Relaxed point defects in VSi3Ni12 (Im-3m)

Each is one defect in a periodic cell, named by the atoms that it adds and removes. Nearby atoms may have rearranged, and its site needn't be the most stable one. Unless it was free, the lattice is the bulk crystal's, which may come from another functional.

One interstitial C atom (CNi48Si12V4), relaxed in PBEsol with the lattice free:
65
Lattice="6.9702 6.9702 0.0118 6.9702 -0.0118 -6.9702 -0.0118 6.9702 -6.9702" pbc="T T T"
Ni 8.716 8.714 -13.873
Si 10.48 10.478 -13.879
V 13.883 13.88 -13.887
Si 6.968 6.966 -10.456
Ni 8.706 8.704 -10.454
Si 13.874 10.478 -10.485
Ni 12.19 12.187 -10.451
Si 10.48 13.872 -10.485
Si 10.444 6.958 -10.448
Si 6.961 10.441 -10.448
V 10.445 10.442 -10.449
Ni 8.696 3.541 -8.7
Ni 6.957 5.231 -8.717
Ni 5.233 6.954 -8.717
Ni 8.706 6.959 -8.71
Ni 3.543 8.693 -8.7
Ni 6.962 8.703 -8.71
Ni 10.45 8.704 -8.711
Ni 13.869 8.714 -8.721
Ni 8.706 10.448 -8.711
Ni 12.179 10.453 -8.703
Ni 10.455 12.176 -8.703
Ni 8.716 13.866 -8.721
Ni 5.228 1.73 -6.971
Ni 1.733 5.225 -6.971
Ni 5.222 5.22 -6.969
Ni 8.713 5.231 -6.961
V 6.967 6.965 -6.972
Si 10.451 6.966 -6.973
Ni 5.233 8.71 -6.961
Ni 8.706 8.703 -6.966
Si 6.968 10.449 -6.973
Si 10.444 10.441 -6.965
Si 6.932 3.535 -6.936
Si 3.538 6.929 -6.936
Ni 3.487 1.736 -5.23
Ni 6.967 1.73 -5.232
Ni 1.739 3.484 -5.23
Ni 5.221 3.475 -5.225
Ni 8.711 3.482 -5.213
Ni 3.477 5.218 -5.225
Ni 6.965 5.22 -5.227
Ni 10.459 5.217 -5.224
Ni 1.733 6.964 -5.232
Ni 5.222 6.962 -5.227
Ni 8.713 6.954 -5.237
Ni 12.203 6.962 -5.225
Ni 3.485 8.709 -5.213
Ni 6.957 8.71 -5.237
Ni 5.219 10.456 -5.224
Ni 6.964 12.2 -5.225
Ni 5.226 1.736 -3.491
V 3.529 3.527 -3.534
Ni 1.739 5.223 -3.491
Ni 5.221 5.218 -3.482
Ni 8.711 5.206 -3.489
Si 6.932 6.929 -3.542
Ni 5.209 8.709 -3.489
Ni 8.696 8.693 -3.547
C 1.742 1.739 -1.746
Ni 5.226 3.484 -1.743
Ni 3.487 5.223 -1.743
Ni 6.967 5.225 -1.737
Ni 5.228 6.964 -1.737
Ni 5.233 5.23 0.002
